Relaxed structures from a DFT study of N on O's site in amorphous Ga2O3

They can include metastable forms and reference structures, such as a clean host or a free molecule. Learned potentials proposed many of the starting structures, and made any amorphous part.

A periodic cell (Ga72NO107, charge +1), relaxed in r2SCAN:
180
Lattice="12.8758 0 0 0 12.8758 0 0 0 12.8758" pbc="T T T"
O 0.034 3.055 0.023
Ga 10.924 9.558 0.047
O 1.742 0.743 0.095
O 2.94 3.472 0.173
O 7.795 6.246 0.35
O 2.508 8.898 0.259
O 1.219 11.056 0.329
O 12.462 8.614 0.617
Ga 11.279 2.252 0.678
Ga 1.52 2.4 0.845
O 2.563 6.455 0.821
Ga 3.824 7.801 0.823
Ga 4.735 3.109 0.932
O 8.246 12.113 0.937
O 12.022 0.496 1
O 4.648 1.223 1.124
Ga 6.943 10.765 1.083
O 10.755 4.357 1.216
O 6.328 4.07 1.305
Ga 6.631 7.432 1.253
O 9.491 2.08 1.446
Ga 12.213 5.459 1.454
O 7.527 9.048 1.468
O 10.424 9.493 1.882
Ga 2.632 5.151 2.127
Ga 1.321 10.622 2.095
Ga 8.807 0.515 2.17
O 4.819 8.586 2.173
O 5.599 11.418 2.152
O 0.79 4.834 2.441
O 3.841 3.742 2.521
O 11.401 6.749 2.52
Ga 11.92 8.517 2.506
Ga 5.477 0.356 2.564
O 11.709 2.357 2.63
O 1.539 2.307 2.716
O 2.866 11.211 2.729
O 7.143 1.143 2.817
O 6.272 6.449 2.811
Ga 8.867 9.264 2.823
Ga 11.947 0.301 2.862
Ga 6.98 4.734 2.867
O 0.915 8.896 2.911
Ga 9.976 3.223 3.009
O 8.806 4.752 3.08
Ga 4.332 10.286 3.121
O 12.856 11.477 3.138
O 10.147 12.777 3.307
O 3.313 6.307 3.446
Ga 0.099 3.389 3.508
O 8.063 10.656 3.634
Ga 10.091 6.035 3.664
O 8.889 7.58 3.671
Ga 3.154 2.437 3.75
Ga 4.896 7.355 3.802
O 4.394 0.985 3.937
O 11.183 4.412 4.038
O 6.409 3.643 4.276
O 11.401 9.135 4.346
O 9.222 2.15 4.441
Ga 1.924 8.416 4.411
O 3.712 8.827 4.429
Ga 7.371 1.994 4.549
O 12.196 0.901 4.66
O 6.195 8.403 4.734
Ga 12.597 10.494 4.713
O 4.699 11.19 4.835
Ga 10.321 0.662 5.104
O 2.213 1.354 5.132
Ga 7.711 7.478 5.142
O 3.1 3.784 5.197
Ga 3.113 5.621 5.216
Ga 7.808 11.395 5.242
O 6.961 0.251 5.278
O 0.42 3.862 5.294
Ga 3.622 12.74 5.322
O 10.759 6.486 5.401
O 1.656 6.863 5.37
O 4.946 6.098 5.536
O 1.097 9.566 5.626
Ga 10.54 8.29 5.749
Ga 11.823 4.946 5.807
Ga 5.213 9.667 5.765
Ga 0.595 0.246 5.894
O 7.693 5.703 5.867
Ga 6.179 4.509 5.952
O 9.376 12.006 6.02
O 12.123 11.649 6.056
O 2.098 11.959 6.113
Ga 1.692 2.826 6.176
O 8.777 8.446 6.29
O 6.803 10.45 6.536
O 6.852 2.644 6.565
Ga 6.303 0.77 6.905
O 10.343 1.28 6.925
O 4.528 0.386 7.017
O 0.485 1.594 7.165
Ga 1.357 7.049 7.207
O 4.514 8.669 7.15
Ga 1.909 10.37 7.165
O 11.01 4.105 7.332
O 12.717 6.043 7.311
O 11.224 9.085 7.305
O 2.954 6.057 7.392
Ga 4.98 6.871 7.49
O 5.238 4.87 7.71
Ga 8.179 6.038 7.674
Ga 11.686 10.838 7.68
Ga 9.343 12.788 7.716
O 6.856 7.375 7.779
O 2.369 3.15 7.862
Ga 7.349 9.231 7.862
O 7.69 0.613 8.111
Ga 11.03 2.435 8.136
O 1.645 8.593 8.158
Ga 7.793 2.623 8.315
Ga 3.391 4.546 8.307
O 9.853 6.499 8.296
O 3.437 10.769 8.255
O 0.531 11.057 8.274
Ga 11.428 5.479 8.526
O 7.708 4.515 8.551
Ga 3.874 12.548 8.628
Ga 10.242 8.282 8.715
O 10.662 11.961 8.749
Ga 1.239 2.022 8.911
Ga 4.455 9.275 9.003
O 8.815 9.366 8.95
O 2.218 0.393 9.166
O 9.41 2.379 9.228
O 6.188 2.578 9.34
O 6.24 9.941 9.291
O 12.3 2.323 9.424
O 4.638 7.378 9.391
Ga 5.959 4.42 9.475
Ga 1.028 12 9.76
Ga 0.946 8.954 9.855
O 5.252 12.606 9.869
O 4.022 4.376 9.983
O 12.042 9.392 9.965
O 12.146 5.061 10.16
N 11.33 8.106 10.166
O 1.542 3.054 10.501
O 1.685 10.5 10.581
Ga 8.119 9.739 10.719
O 8.941 11.377 10.676
Ga 10.759 12.036 10.719
Ga 5.728 1.561 10.822
O 12.633 12.75 10.811
O 6.379 5.526 10.87
Ga 5.712 7.262 10.883
O 7.402 8.013 10.935
O 4.19 9.604 10.873
Ga 5.34 11.072 10.932
Ga 12.598 3.355 11.004
O 1.034 7.54 11.001
Ga 9.131 2.172 11.088
Ga 12.062 6.676 11.146
O 3.889 1.476 11.181
Ga 3.248 3.245 11.222
O 7.407 1.128 11.428
O 9.928 0.595 11.665
O 10.788 3.05 11.733
O 10.183 6.193 11.728
O 8.384 3.743 11.89
O 5.455 3.231 12.014
Ga 8.748 7.291 12.014
O 6.815 10.848 12.046
Ga 8.283 12.485 11.978
O 9.369 9.013 12.123
Ga 2.734 10.371 12.077
O 11.369 11.168 12.277
O 4.044 11.653 12.342
Ga 6.813 4.538 12.422
Ga 9.911 4.562 12.473
Ga 0.041 12.34 12.648
Ga 3.508 0.459 12.7
O 5.312 7.355 12.737
O 12.843 6.07 12.754
Ga 1.121 7.597 12.871

A periodic cell (Ga72NO107, charge +1), relaxed in HSE06:
180
Lattice="12.8758 0 0 0 12.8758 0 0 0 12.8758" pbc="T T T"
O 0.037 3.05 0.012
O 1.746 0.746 0.099
Ga 10.934 9.565 0.061
O 2.942 3.462 0.157
O 2.51 8.899 0.249
O 7.792 6.253 0.345
O 1.217 11.063 0.335
O 12.466 8.618 0.629
Ga 11.29 2.261 0.693
Ga 1.522 2.403 0.841
O 2.563 6.467 0.838
Ga 3.822 7.81 0.822
Ga 4.73 3.11 0.922
O 8.232 12.128 0.933
O 12.027 0.505 1.006
O 4.646 1.226 1.123
Ga 6.938 10.774 1.082
O 10.769 4.351 1.216
Ga 6.632 7.438 1.244
O 6.313 4.087 1.305
O 9.501 2.088 1.456
Ga 12.213 5.463 1.464
O 7.528 9.058 1.461
O 10.419 9.481 1.884
Ga 2.631 5.161 2.139
Ga 1.318 10.626 2.098
Ga 8.802 0.527 2.164
O 4.815 8.591 2.172
O 5.602 11.423 2.158
O 0.791 4.839 2.443
O 3.825 3.737 2.505
O 11.402 6.75 2.525
Ga 11.921 8.516 2.513
Ga 5.473 0.361 2.562
O 11.712 2.361 2.639
O 1.539 2.32 2.709
O 2.864 11.198 2.73
O 7.14 1.144 2.82
O 6.276 6.457 2.801
Ga 8.861 9.261 2.824
Ga 11.936 0.295 2.863
Ga 6.983 4.742 2.861
O 0.912 8.907 2.925
Ga 9.98 3.228 3.015
O 8.809 4.756 3.073
Ga 4.333 10.288 3.125
O 12.853 11.476 3.139
O 10.136 12.794 3.304
Ga 0.103 3.393 3.504
O 3.334 6.3 3.452
Ga 3.148 2.438 3.745
Ga 10.092 6.037 3.666
O 8.889 7.583 3.679
O 8.071 10.644 3.651
Ga 4.903 7.362 3.792
O 4.384 0.981 3.93
O 11.178 4.417 4.04
O 6.426 3.653 4.277
O 11.407 9.136 4.347
O 9.219 2.156 4.443
Ga 1.932 8.429 4.419
O 3.718 8.826 4.423
Ga 7.371 1.999 4.543
O 12.189 0.888 4.657
O 6.195 8.391 4.741
Ga 12.603 10.491 4.711
O 4.693 11.182 4.841
Ga 10.32 0.677 5.104
O 2.216 1.358 5.126
O 3.085 3.793 5.184
Ga 3.128 5.627 5.219
Ga 7.716 7.479 5.151
Ga 7.813 11.403 5.247
O 6.961 0.26 5.28
O 0.408 3.853 5.29
Ga 3.621 12.739 5.324
O 10.77 6.489 5.395
O 1.685 6.875 5.375
O 4.953 6.089 5.548
O 1.105 9.575 5.627
Ga 10.543 8.29 5.743
Ga 11.822 4.944 5.809
Ga 5.222 9.662 5.765
Ga 0.598 0.25 5.886
O 7.692 5.707 5.875
Ga 6.184 4.516 5.955
O 9.374 12.035 6.018
O 12.133 11.649 6.051
O 2.095 11.965 6.109
Ga 1.693 2.829 6.168
O 8.787 8.434 6.294
O 6.817 10.438 6.53
O 6.84 2.654 6.567
Ga 6.3 0.786 6.899
O 10.355 1.292 6.932
O 4.531 0.379 7.018
O 0.505 1.592 7.154
Ga 1.367 7.05 7.208
O 4.529 8.672 7.155
Ga 1.895 10.38 7.171
O 11.024 4.123 7.344
O 12.729 6.044 7.297
O 11.204 9.109 7.294
O 2.96 6.062 7.405
Ga 4.984 6.873 7.498
O 5.234 4.874 7.72
Ga 8.175 6.036 7.677
Ga 11.676 10.855 7.666
Ga 9.346 12.81 7.713
O 6.859 7.374 7.778
O 2.362 3.161 7.855
Ga 7.341 9.23 7.872
O 7.691 0.629 8.096
Ga 11.009 2.46 8.147
O 1.63 8.592 8.159
Ga 7.777 2.631 8.318
Ga 3.39 4.546 8.308
O 9.849 6.492 8.281
O 3.427 10.767 8.252
O 0.514 11.053 8.278
Ga 11.446 5.513 8.524
O 7.693 4.519 8.552
Ga 3.869 12.543 8.625
Ga 10.233 8.277 8.69
O 10.641 11.952 8.748
Ga 1.235 2.016 8.894
Ga 4.46 9.281 9.004
O 8.807 9.345 8.96
O 2.21 0.384 9.164
O 9.395 2.392 9.23
O 6.181 2.583 9.344
O 6.24 9.94 9.291
O 12.295 2.309 9.412
O 4.654 7.389 9.399
Ga 5.947 4.42 9.48
Ga 1.024 11.989 9.76
Ga 0.943 8.933 9.861
O 5.237 12.604 9.871
O 4.012 4.364 9.983
O 12.036 9.318 10.003
N 11.397 8.007 10.055
O 12.141 5.043 10.156
O 1.531 3.04 10.486
O 1.667 10.488 10.584
Ga 8.135 9.724 10.725
O 8.945 11.359 10.698
Ga 10.754 12.035 10.725
Ga 5.727 1.573 10.826
O 12.629 12.73 10.813
O 6.368 5.518 10.88
Ga 5.721 7.258 10.89
O 4.182 9.627 10.862
Ga 5.335 11.08 10.938
Ga 12.59 3.337 10.992
O 1.041 7.525 11.012
O 7.406 8.013 10.96
Ga 9.126 2.169 11.088
O 3.894 1.48 11.186
Ga 3.226 3.233 11.21
Ga 12.065 6.646 11.152
O 7.405 1.121 11.415
O 9.912 0.588 11.649
O 10.788 3.034 11.739
O 10.186 6.168 11.739
O 8.389 3.734 11.905
O 5.474 3.219 12.018
Ga 8.762 7.274 12.012
O 6.81 10.855 12.05
Ga 8.273 12.482 11.973
O 9.426 8.978 12.084
Ga 2.727 10.374 12.072
O 11.366 11.174 12.287
O 4.032 11.657 12.34
Ga 6.818 4.529 12.425
Ga 9.919 4.542 12.479
Ga 3.507 0.463 12.701
O 5.309 7.37 12.738
Ga 0.036 12.341 12.653
O 12.838 6.081 12.769
Ga 1.122 7.601 12.873

A periodic cell (Ga72NO107, net moment 1 μB), relaxed in r2SCAN:
180
Lattice="12.8758 0 0 0 12.8758 0 0 0 12.8758" pbc="T T T"
O 0.006 6.026 0.018
O 0.035 3.066 0.063
Ga 11.006 9.503 0.135
O 1.701 0.771 0.158
O 2.955 3.483 0.188
Ga 1.136 7.592 0.186
O 7.893 6.237 0.336
O 2.552 8.937 0.347
O 1.166 11.049 0.36
Ga 11.308 2.217 0.726
O 12.545 8.637 0.803
Ga 1.524 2.436 0.888
Ga 4.742 3.133 0.945
O 2.613 6.483 0.888
Ga 3.877 7.844 0.866
O 11.999 0.466 1.044
O 8.298 12.077 0.967
O 4.648 1.245 1.145
O 10.747 4.337 1.243
Ga 6.726 7.413 1.23
Ga 6.952 10.786 1.154
O 6.336 4.105 1.314
O 7.591 9.052 1.407
O 9.508 2.07 1.455
Ga 12.209 5.415 1.559
O 10.416 9.448 1.921
Ga 1.303 10.588 2.123
Ga 8.833 0.503 2.167
Ga 2.646 5.174 2.196
O 4.843 8.646 2.216
O 5.582 11.449 2.178
O 3.858 3.762 2.543
O 0.815 4.833 2.535
Ga 5.488 0.385 2.579
O 11.397 6.732 2.582
Ga 11.925 8.499 2.624
O 1.563 2.317 2.75
O 11.724 2.352 2.661
O 7.163 1.156 2.794
O 6.292 6.476 2.8
Ga 8.857 9.258 2.849
O 2.83 11.231 2.765
Ga 11.963 0.26 2.901
Ga 6.981 4.75 2.886
Ga 9.987 3.232 3.008
O 0.949 8.873 2.983
O 8.803 4.75 3.09
Ga 4.312 10.332 3.15
O 12.827 11.427 3.18
O 10.156 12.785 3.333
O 3.356 6.332 3.488
Ga 0.114 3.352 3.57
O 8.854 7.552 3.641
O 8.024 10.676 3.593
Ga 10.079 6.021 3.709
Ga 3.176 2.465 3.786
Ga 4.912 7.403 3.794
O 4.427 1.02 3.952
O 11.179 4.407 4.075
O 6.401 3.657 4.283
O 9.218 2.172 4.431
O 11.389 9.115 4.391
Ga 7.371 2.019 4.517
Ga 1.949 8.469 4.484
O 3.734 8.867 4.473
O 12.231 0.899 4.68
O 6.196 8.406 4.756
Ga 12.556 10.492 4.796
O 4.707 11.225 4.855
Ga 10.336 0.707 5.111
Ga 7.693 7.431 5.113
O 2.273 1.389 5.152
O 3.092 3.835 5.224
Ga 7.783 11.45 5.202
O 6.921 0.306 5.258
O 0.391 3.811 5.344
Ga 3.141 5.666 5.264
Ga 3.618 12.775 5.333
O 10.716 6.473 5.441
O 1.713 6.908 5.423
O 4.973 6.101 5.583
O 1.092 9.596 5.679
Ga 10.537 8.264 5.823
Ga 5.206 9.687 5.786
Ga 11.813 4.927 5.876
O 7.726 5.683 5.865
Ga 0.567 0.194 5.968
Ga 6.191 4.522 5.986
O 9.326 12.108 5.982
O 12.054 11.666 6.103
O 2.11 11.962 6.087
Ga 1.712 2.828 6.206
O 8.734 8.529 6.173
O 6.819 10.481 6.497
O 6.829 2.699 6.59
Ga 6.281 0.837 6.89
O 10.339 1.391 6.907
O 4.522 0.416 7.042
O 0.548 1.578 7.179
O 4.522 8.688 7.186
Ga 1.904 10.405 7.222
O 12.785 5.963 7.256
Ga 1.329 7.099 7.252
O 11.262 9.126 7.254
O 10.984 4.189 7.437
O 2.965 6.146 7.494
Ga 5.002 6.894 7.529
Ga 7.529 9.156 7.648
Ga 9.319 0.023 7.674
Ga 8.244 6.046 7.69
O 6.881 7.355 7.724
O 5.22 4.891 7.764
Ga 11.68 10.879 7.823
O 2.365 3.194 7.899
O 7.654 0.668 8.102
Ga 11.002 2.507 8.192
O 1.445 8.666 8.212
O 0.579 11.312 8.185
Ga 7.78 2.657 8.349
O 9.844 6.641 8.271
O 3.477 10.783 8.262
Ga 3.374 4.596 8.356
O 7.699 4.538 8.562
Ga 11.479 5.66 8.588
O 10.552 12.078 8.729
Ga 3.893 12.558 8.652
Ga 1.252 2.008 8.918
Ga 10.528 8.462 8.893
O 8.898 9.26 8.883
Ga 4.556 9.328 9.027
O 2.272 0.416 9.237
O 6.398 9.872 9.17
O 9.392 2.381 9.259
O 12.304 2.238 9.429
O 6.183 2.6 9.389
Ga 5.955 4.442 9.501
O 11.856 7.343 9.487
O 4.724 7.425 9.451
O 11.678 9.953 9.649
Ga 0.459 9.025 9.804
Ga 1.036 12.036 9.793
O 5.254 12.596 9.917
O 4.01 4.402 10.039
O 12.235 4.91 10.2
Ga 7.867 9.732 10.382
O 1.553 2.97 10.539
O 1.547 10.449 10.546
Ga 10.768 11.768 10.655
O 8.926 11.121 10.806
O 12.609 12.717 10.843
Ga 5.756 1.58 10.88
O 6.432 5.53 10.9
Ga 5.781 7.263 10.937
O 4.211 9.689 10.859
Ga 12.601 3.248 11.02
Ga 9.151 2.042 11.104
O 7.444 8.085 11.108
O 3.918 1.47 11.246
Ga 3.242 3.222 11.237
Ga 12.106 6.491 11.211
N 0.72 7.814 11.231
Ga 5.185 11.223 11.155
O 7.419 1.06 11.451
O 9.905 0.417 11.564
O 10.245 6.04 11.632
O 10.796 2.899 11.783
O 9.967 8.661 11.822
O 8.408 3.666 11.898
O 5.496 3.228 12.039
Ga 8.88 7.255 11.998
Ga 2.579 10.33 12.047
Ga 8.276 12.372 11.977
O 6.702 10.983 12.147
O 11.362 11.118 12.341
Ga 6.871 4.507 12.432
O 3.853 11.655 12.416
Ga 9.95 4.455 12.465
Ga 12.848 12.313 12.662
Ga 3.451 0.495 12.77
O 5.349 7.347 12.782

A periodic cell (Ga72NO107, net moment 1 μB), relaxed in HSE06:
180
Lattice="12.8758 0 0 0 12.8758 0 0 0 12.8758" pbc="T T T"
O 12.869 6.044 0.017
O 0.039 3.063 0.055
O 1.706 0.778 0.167
O 2.959 3.477 0.176
Ga 1.128 7.599 0.179
Ga 11.012 9.496 0.154
O 7.893 6.243 0.329
O 2.551 8.928 0.31
O 1.16 11.054 0.369
Ga 11.319 2.226 0.74
O 12.557 8.647 0.825
Ga 1.527 2.441 0.885
Ga 4.74 3.136 0.94
O 2.608 6.496 0.898
Ga 3.874 7.851 0.852
O 8.287 12.09 0.967
O 12.002 0.47 1.051
O 4.647 1.251 1.149
O 10.76 4.333 1.234
Ga 6.731 7.415 1.218
Ga 6.945 10.798 1.159
O 6.327 4.119 1.313
O 7.576 9.062 1.417
O 9.52 2.077 1.468
Ga 12.207 5.424 1.555
O 10.415 9.437 1.932
Ga 1.291 10.592 2.131
Ga 8.829 0.514 2.161
Ga 2.646 5.187 2.202
O 4.822 8.656 2.21
O 5.584 11.457 2.193
O 3.845 3.766 2.53
O 0.814 4.844 2.528
Ga 5.485 0.393 2.583
O 11.398 6.732 2.584
Ga 11.928 8.496 2.636
O 1.565 2.338 2.745
O 11.731 2.354 2.671
O 7.161 1.16 2.796
O 6.293 6.484 2.786
Ga 8.851 9.255 2.849
O 2.824 11.223 2.755
Ga 11.95 0.251 2.905
Ga 6.984 4.758 2.881
Ga 9.992 3.233 3.016
O 0.95 8.882 3.002
O 8.807 4.753 3.082
Ga 4.305 10.342 3.155
O 12.818 11.424 3.188
O 10.144 12.8 3.329
O 3.376 6.331 3.491
Ga 0.12 3.366 3.561
O 8.852 7.552 3.645
O 8.031 10.67 3.604
Ga 10.079 6.022 3.706
Ga 3.174 2.472 3.784
Ga 4.914 7.421 3.768
O 4.419 1.022 3.949
O 11.177 4.412 4.071
O 6.419 3.668 4.284
O 9.216 2.178 4.437
O 11.4 9.108 4.4
Ga 7.373 2.025 4.511
Ga 1.957 8.478 4.494
O 3.74 8.871 4.469
O 12.217 0.875 4.684
O 6.191 8.392 4.758
Ga 12.56 10.486 4.803
O 4.69 11.222 4.864
Ga 10.329 0.716 5.111
O 2.28 1.4 5.148
Ga 7.692 7.427 5.115
O 3.078 3.847 5.212
Ga 7.785 11.458 5.2
O 6.921 0.317 5.259
O 0.382 3.805 5.337
Ga 3.161 5.672 5.262
Ga 3.612 12.785 5.338
O 10.721 6.47 5.433
O 1.746 6.918 5.436
O 4.98 6.087 5.604
O 1.106 9.608 5.68
Ga 10.538 8.256 5.821
Ga 5.209 9.683 5.782
Ga 11.814 4.927 5.874
O 7.727 5.686 5.869
Ga 0.553 0.191 5.976
Ga 6.198 4.527 5.99
O 9.32 12.128 5.978
O 12.06 11.652 6.113
O 2.1 11.977 6.088
Ga 1.71 2.833 6.198
O 8.738 8.518 6.17
O 6.829 10.47 6.481
O 6.819 2.709 6.594
Ga 6.278 0.852 6.885
O 10.352 1.386 6.917
O 4.525 0.416 7.044
O 0.559 1.58 7.172
O 12.789 5.969 7.247
O 4.54 8.689 7.191
O 11.258 9.121 7.249
Ga 1.899 10.417 7.224
Ga 1.34 7.094 7.259
O 11.002 4.187 7.437
O 2.969 6.152 7.522
Ga 5.007 6.894 7.537
Ga 7.535 9.149 7.637
Ga 9.322 0.028 7.673
Ga 8.246 6.045 7.69
O 6.887 7.353 7.718
O 5.219 4.895 7.779
Ga 11.676 10.87 7.829
O 2.358 3.205 7.89
O 7.658 0.682 8.085
Ga 10.996 2.512 8.198
O 1.433 8.666 8.207
O 0.572 11.31 8.192
O 9.85 6.63 8.258
O 3.476 10.783 8.251
Ga 7.773 2.662 8.352
Ga 3.376 4.595 8.36
O 7.694 4.541 8.561
Ga 11.488 5.658 8.582
Ga 3.887 12.555 8.649
O 10.526 12.048 8.73
Ga 1.254 2.009 8.905
Ga 10.535 8.449 8.879
O 8.904 9.241 8.874
Ga 4.57 9.335 9.025
O 2.264 0.413 9.235
O 6.413 9.87 9.156
O 9.386 2.387 9.259
O 12.307 2.234 9.421
O 6.186 2.603 9.394
Ga 5.95 4.44 9.505
O 11.846 7.329 9.489
O 4.748 7.436 9.458
O 11.681 9.939 9.642
Ga 0.464 9.028 9.799
Ga 1.028 12.036 9.796
O 5.239 12.598 9.916
O 4.006 4.386 10.041
O 12.233 4.9 10.198
Ga 7.871 9.714 10.358
O 1.549 2.964 10.528
O 1.542 10.453 10.548
Ga 10.755 11.752 10.661
O 4.211 9.715 10.841
O 8.922 11.082 10.839
O 12.599 12.697 10.849
Ga 5.759 1.589 10.884
O 6.425 5.517 10.91
Ga 5.798 7.254 10.941
Ga 12.601 3.239 11.013
Ga 9.15 2.029 11.101
O 7.46 8.078 11.107
Ga 3.229 3.212 11.231
Ga 12.096 6.48 11.205
N 0.709 7.807 11.221
Ga 5.174 11.239 11.162
O 3.926 1.472 11.254
O 7.418 1.051 11.438
O 9.885 0.396 11.542
O 10.239 6.013 11.621
O 10.8 2.877 11.786
O 10.007 8.62 11.847
O 8.415 3.65 11.911
O 5.513 3.215 12.047
Ga 8.893 7.241 11.995
Ga 2.57 10.344 12.047
Ga 8.26 12.359 11.973
O 6.682 11.013 12.163
O 11.354 11.108 12.348
Ga 6.879 4.492 12.434
O 3.839 11.664 12.414
Ga 9.961 4.435 12.458
Ga 12.83 12.302 12.667
Ga 3.451 0.503 12.776
O 5.352 7.365 12.778

A periodic cell (Ga72NO107, charge -1), relaxed in r2SCAN:
180
Lattice="12.8758 0 0 0 12.8758 0 0 0 12.8758" pbc="T T T"
O 0.023 6.007 0.033
O 0.044 3.046 0.056
Ga 1.114 7.628 0.053
Ga 10.995 9.488 0.124
O 1.716 0.772 0.167
O 2.963 3.479 0.183
O 7.873 6.24 0.335
O 1.162 11.062 0.346
O 2.537 8.975 0.389
Ga 11.312 2.232 0.735
O 12.528 8.651 0.81
Ga 1.534 2.435 0.891
Ga 4.746 3.141 0.943
O 2.609 6.488 0.891
Ga 3.847 7.846 0.867
O 11.996 0.47 1.046
O 8.301 12.082 0.965
O 4.66 1.249 1.141
O 10.761 4.329 1.241
Ga 6.703 7.417 1.225
Ga 6.957 10.787 1.156
O 6.346 4.096 1.32
O 7.568 9.051 1.428
O 9.511 2.07 1.463
Ga 12.212 5.436 1.562
O 10.396 9.449 1.92
Ga 1.304 10.556 2.097
Ga 8.842 0.501 2.17
Ga 2.638 5.199 2.197
O 4.831 8.644 2.219
O 5.582 11.452 2.174
O 3.856 3.777 2.539
Ga 5.494 0.387 2.576
O 0.812 4.839 2.552
O 11.382 6.735 2.59
Ga 11.916 8.502 2.612
O 11.729 2.349 2.673
O 7.172 1.152 2.799
O 1.569 2.321 2.753
O 6.277 6.474 2.797
O 2.821 11.223 2.751
Ga 11.974 0.254 2.903
Ga 6.979 4.754 2.89
Ga 8.849 9.252 2.855
Ga 9.99 3.235 3.01
O 0.939 8.873 2.995
O 8.801 4.75 3.093
Ga 4.305 10.332 3.145
O 12.828 11.42 3.162
O 10.163 12.783 3.336
O 3.346 6.34 3.509
Ga 0.12 3.357 3.569
O 8.021 10.679 3.597
Ga 10.073 6.022 3.717
O 8.841 7.548 3.653
Ga 3.187 2.479 3.787
Ga 4.902 7.409 3.793
O 4.44 1.028 3.948
O 11.175 4.408 4.082
O 6.399 3.656 4.286
O 9.221 2.17 4.435
O 11.375 9.116 4.384
Ga 7.374 2.019 4.522
Ga 1.941 8.473 4.49
O 3.729 8.874 4.48
O 12.24 0.883 4.688
O 6.189 8.41 4.754
Ga 12.551 10.488 4.78
O 4.71 11.231 4.849
Ga 10.343 0.702 5.114
O 2.3 1.4 5.15
Ga 7.683 7.437 5.131
O 3.094 3.847 5.229
Ga 7.779 11.447 5.208
O 6.922 0.307 5.264
O 0.391 3.804 5.347
Ga 3.127 5.68 5.285
Ga 3.621 12.785 5.333
O 10.715 6.475 5.443
O 1.697 6.92 5.439
O 4.969 6.105 5.591
O 1.09 9.618 5.666
Ga 10.53 8.267 5.821
Ga 5.202 9.693 5.786
Ga 11.817 4.929 5.88
O 7.716 5.679 5.861
Ga 0.555 0.162 5.998
Ga 6.179 4.523 5.988
O 9.323 12.108 5.982
O 12.044 11.649 6.1
O 2.121 11.964 6.087
Ga 1.717 2.824 6.204
O 8.728 8.547 6.174
O 6.815 10.484 6.506
O 6.831 2.699 6.594
Ga 6.287 0.837 6.898
O 10.343 1.385 6.911
O 4.529 0.418 7.05
O 0.56 1.572 7.174
O 4.524 8.693 7.186
O 11.264 9.124 7.245
Ga 1.899 10.399 7.234
O 12.787 5.95 7.262
Ga 1.312 7.116 7.275
O 10.977 4.179 7.428
O 2.956 6.15 7.488
Ga 4.999 6.896 7.527
Ga 9.33 0.011 7.679
Ga 8.233 6.043 7.687
O 6.879 7.359 7.706
Ga 7.53 9.164 7.673
O 5.212 4.888 7.767
Ga 11.714 10.858 7.842
O 2.36 3.199 7.9
O 7.666 0.67 8.103
Ga 11.004 2.504 8.195
O 9.832 6.635 8.239
O 1.425 8.705 8.186
O 0.593 11.385 8.157
O 3.49 10.785 8.263
Ga 7.784 2.656 8.355
Ga 3.357 4.609 8.366
O 7.691 4.537 8.566
Ga 11.454 5.655 8.588
O 10.577 12.077 8.722
Ga 3.897 12.557 8.662
Ga 1.255 1.998 8.913
Ga 10.554 8.469 8.891
O 8.913 9.243 8.897
Ga 4.566 9.327 9.03
O 6.416 9.864 9.188
O 2.281 0.419 9.253
O 9.395 2.388 9.267
O 12.305 2.205 9.426
O 6.186 2.594 9.39
O 4.725 7.42 9.436
Ga 5.946 4.436 9.505
O 11.831 7.318 9.47
O 11.723 9.943 9.642
Ga 1.038 12.028 9.8
Ga 0.513 8.946 9.9
O 5.265 12.597 9.923
O 4.008 4.387 10.038
O 12.18 4.861 10.185
Ga 7.913 9.708 10.421
O 1.548 2.966 10.532
O 1.579 10.456 10.536
Ga 10.767 11.775 10.646
O 8.898 11.187 10.728
O 12.609 12.714 10.847
Ga 5.763 1.589 10.893
O 6.411 5.524 10.905
Ga 5.757 7.258 10.938
O 4.232 9.679 10.865
Ga 12.597 3.228 11.015
Ga 9.158 2.059 11.119
N 0.909 7.639 11.108
O 7.427 8.052 11.084
O 3.925 1.475 11.249
Ga 3.229 3.22 11.235
Ga 12.292 6.474 11.154
Ga 5.207 11.212 11.151
O 7.426 1.077 11.469
O 9.914 0.431 11.574
O 10.294 6.107 11.664
O 10.803 2.904 11.788
O 8.438 3.701 11.896
O 9.792 8.783 11.867
O 5.518 3.228 12.044
Ga 8.878 7.25 11.992
Ga 2.589 10.327 12.044
Ga 8.285 12.381 11.973
O 6.723 10.973 12.149
O 11.336 11.117 12.336
Ga 6.89 4.516 12.439
Ga 9.999 4.499 12.438
O 3.872 11.654 12.411
Ga 12.823 12.302 12.663
Ga 3.461 0.491 12.769
O 5.33 7.365 12.78
